Relaxed structures: F-43m GaSb(110) on P42/mnm GeO2(110)

2 cells of GaSb(110) on 3 of GeO2(110), with [001] along [1-10]; the film is strained by +1.8% and −0.2% in the plane and −0.6% along its normal. The learned potential PET-MAD placed the film on the substrate, for up to three pairs of terminations. DFT then relaxed up to 6 Å on each side of the interface, with the rest of the substrate held and the rest of the film rigid, and the same atoms of each slab alone.

The interface (22 Ga, 36 Ge, 72 O and 22 Sb atoms), relaxed in r2SCAN+rVV10:
152
Lattice="0 6.2219 0 -8.6258 0 0 0 0 56" pbc="T T F"
O -5.753 0.003 7.297
O -2.878 0.003 7.297
O -0.003 0.003 7.297
O -7.189 1.957 8.396
O -4.314 1.957 8.396
O -1.438 1.957 8.396
O -7.19 4.259 8.387
O -4.315 4.259 8.387
O -1.44 4.259 8.387
Ge -7.191 6.22 8.372
Ge -4.315 6.22 8.372
Ge -1.44 6.22 8.372
Ge -5.752 3.109 8.682
Ge -2.877 3.109 8.682
Ge -0.002 3.109 8.682
O -5.75 6.217 9.738
O -2.875 6.217 9.738
O 0 6.217 9.738
O -5.751 3.111 10.479
O -2.876 3.111 10.479
O -0.001 3.111 10.479
Ge -5.751 6.221 11.61
Ge -2.876 6.221 11.61
Ge 0 6.221 11.61
O -7.189 1.223 11.663
O -4.313 1.223 11.663
O -1.438 1.223 11.663
Ge -7.188 3.11 11.719
Ge -4.313 3.11 11.719
Ge -1.438 3.11 11.719
O -7.188 4.997 11.668
O -4.313 4.997 11.668
O -1.438 4.997 11.668
O -5.751 3.111 12.875
O -2.875 3.111 12.875
O 0 3.111 12.875
O -5.751 0 13.566
O -2.875 0 13.566
O 0 0 13.566
Ge -7.188 0 14.776
Ge -4.313 0 14.776
Ge -1.438 0 14.776
O -7.188 1.901 14.776
O -4.313 1.901 14.776
O -1.438 1.901 14.776
Ge -5.751 3.111 14.776
Ge -2.875 3.111 14.776
Ge 0 3.111 14.776
O -7.188 4.321 14.776
O -4.313 4.321 14.776
O -1.438 4.321 14.776
O -5.751 0 15.986
O -2.875 0 15.986
O 0 0 15.986
O -5.751 3.111 16.677
O -2.875 3.111 16.677
O 0 3.111 16.677
Ge -5.751 0 17.887
Ge -2.875 0 17.887
Ge 0 0 17.887
O -7.188 1.21 17.887
O -4.313 1.21 17.887
O -1.438 1.21 17.887
Ge -7.188 3.111 17.887
Ge -4.313 3.111 17.887
Ge -1.438 3.111 17.887
O -7.188 5.012 17.887
O -4.313 5.012 17.887
O -1.438 5.012 17.887
O -5.751 3.111 19.097
O -2.875 3.111 19.097
O 0 3.111 19.097
O -5.751 0 19.788
O -2.875 0 19.788
O 0 0 19.788
Ge -1.437 0.003 20.93
Ge -7.16 0.001 21.008
Ge -4.342 0.002 21.007
O -7.19 1.897 20.99
O -4.305 1.897 20.986
O -1.437 1.9 20.986
Ge -8.625 3.105 21.02
Ge -5.748 3.106 21.012
Ge -2.873 3.106 21.02
O -7.191 4.323 21.011
O -4.305 4.324 21.008
O -1.436 4.322 21.026
O -5.751 0.012 22.248
O -2.865 0.024 22.16
O -0.01 0.022 22.163
O -5.749 3.066 22.88
O -2.864 3.061 22.936
O -0.005 3.062 22.935
Ge -2.879 6.219 23.959
Ge -0.007 6.218 23.965
O -1.444 1.199 24.141
O -7.257 5.001 24.107
O -4.255 5.003 24.106
O -1.445 5.021 24.08
O -7.25 1.17 24.244
O -4.263 1.169 24.244
Ge -7.172 3.082 24.157
Ge -4.326 3.083 24.156
Ge -1.435 3.112 24.198
Ge -5.757 6.185 24.348
O -5.748 3.087 25.29
O -8.597 3.149 25.404
O -2.897 3.151 25.402
Ga -8.153 4.171 27.048
Ga -3.338 4.176 27.043
Sb -5.747 5.482 26.954
Sb -1.428 5.97 26.988
Ga -5.743 1.028 28.947
Sb -7.92 2.544 29.109
Sb -3.566 2.546 29.105
Ga -1.431 1.018 29.254
Ga -7.857 4.137 31.232
Ga -3.631 4.135 31.231
Sb -5.743 5.736 31.181
Sb -1.432 5.617 31.298
Ga -5.745 1.02 33.377
Ga -1.432 1.02 33.377
Sb -7.901 2.572 33.377
Sb -3.588 2.572 33.377
Ga -7.901 4.131 35.525
Ga -3.588 4.131 35.525
Sb -5.745 5.683 35.525
Sb -1.432 5.683 35.525
Ga -5.745 1.02 37.673
Ga -1.432 1.02 37.673
Sb -7.901 2.572 37.673
Sb -3.588 2.572 37.673
Ga -7.901 4.131 39.821
Ga -3.588 4.131 39.821
Sb -5.745 5.683 39.821
Sb -1.432 5.683 39.821
Ga -5.745 1.02 41.968
Ga -1.432 1.02 41.968
Sb -7.901 2.572 41.968
Sb -3.588 2.572 41.968
Ga -7.898 4.144 44.104
Ga -3.585 4.144 44.104
Sb -5.741 5.707 44.133
Sb -1.428 5.707 44.133
Sb -7.898 2.55 46.232
Sb -3.585 2.55 46.232
Ga -5.74 0.99 46.351
Ga -1.427 0.99 46.351
Ga -7.906 4.584 47.884
Ga -3.593 4.584 47.884
Sb -5.748 5.873 48.663
Sb -1.435 5.873 48.663

The strained slab of F-43m GaSb(110) alone (22 Ga and 22 Sb atoms), relaxed in r2SCAN+rVV10:
44
Lattice="0 6.2219 0 -8.6258 0 0 0 0 35.84" pbc="T T F"
Sb -5.761 5.83 6.93
Sb -1.448 5.83 6.931
Ga -7.92 4.54 7.706
Ga -3.607 4.541 7.706
Ga -5.753 0.945 9.242
Ga -1.44 0.946 9.242
Sb -7.909 2.506 9.355
Sb -3.597 2.505 9.355
Ga -7.912 4.095 11.489
Ga -3.598 4.095 11.489
Sb -5.755 5.658 11.46
Sb -1.442 5.657 11.46
Ga -5.758 0.973 13.625
Ga -1.445 0.973 13.625
Sb -7.914 2.525 13.625
Sb -3.601 2.525 13.625
Ga -7.914 4.084 15.773
Ga -3.601 4.084 15.773
Sb -5.758 5.636 15.773
Sb -1.445 5.636 15.773
Ga -5.758 0.973 17.92
Ga -1.445 0.973 17.92
Sb -7.914 2.525 17.92
Sb -3.601 2.525 17.92
Ga -7.914 4.084 20.068
Ga -3.601 4.084 20.068
Sb -5.758 5.636 20.068
Sb -1.445 5.636 20.068
Ga -5.758 0.973 22.216
Ga -1.445 0.973 22.216
Sb -7.914 2.525 22.216
Sb -3.601 2.525 22.216
Ga -7.911 4.097 24.351
Ga -3.598 4.097 24.351
Sb -5.754 5.66 24.38
Sb -1.441 5.66 24.38
Sb -7.911 2.503 26.479
Sb -3.598 2.503 26.479
Ga -5.753 0.944 26.598
Ga -1.44 0.944 26.598
Ga -7.919 4.537 28.131
Ga -3.606 4.537 28.131
Sb -5.761 5.826 28.91
Sb -1.448 5.826 28.91
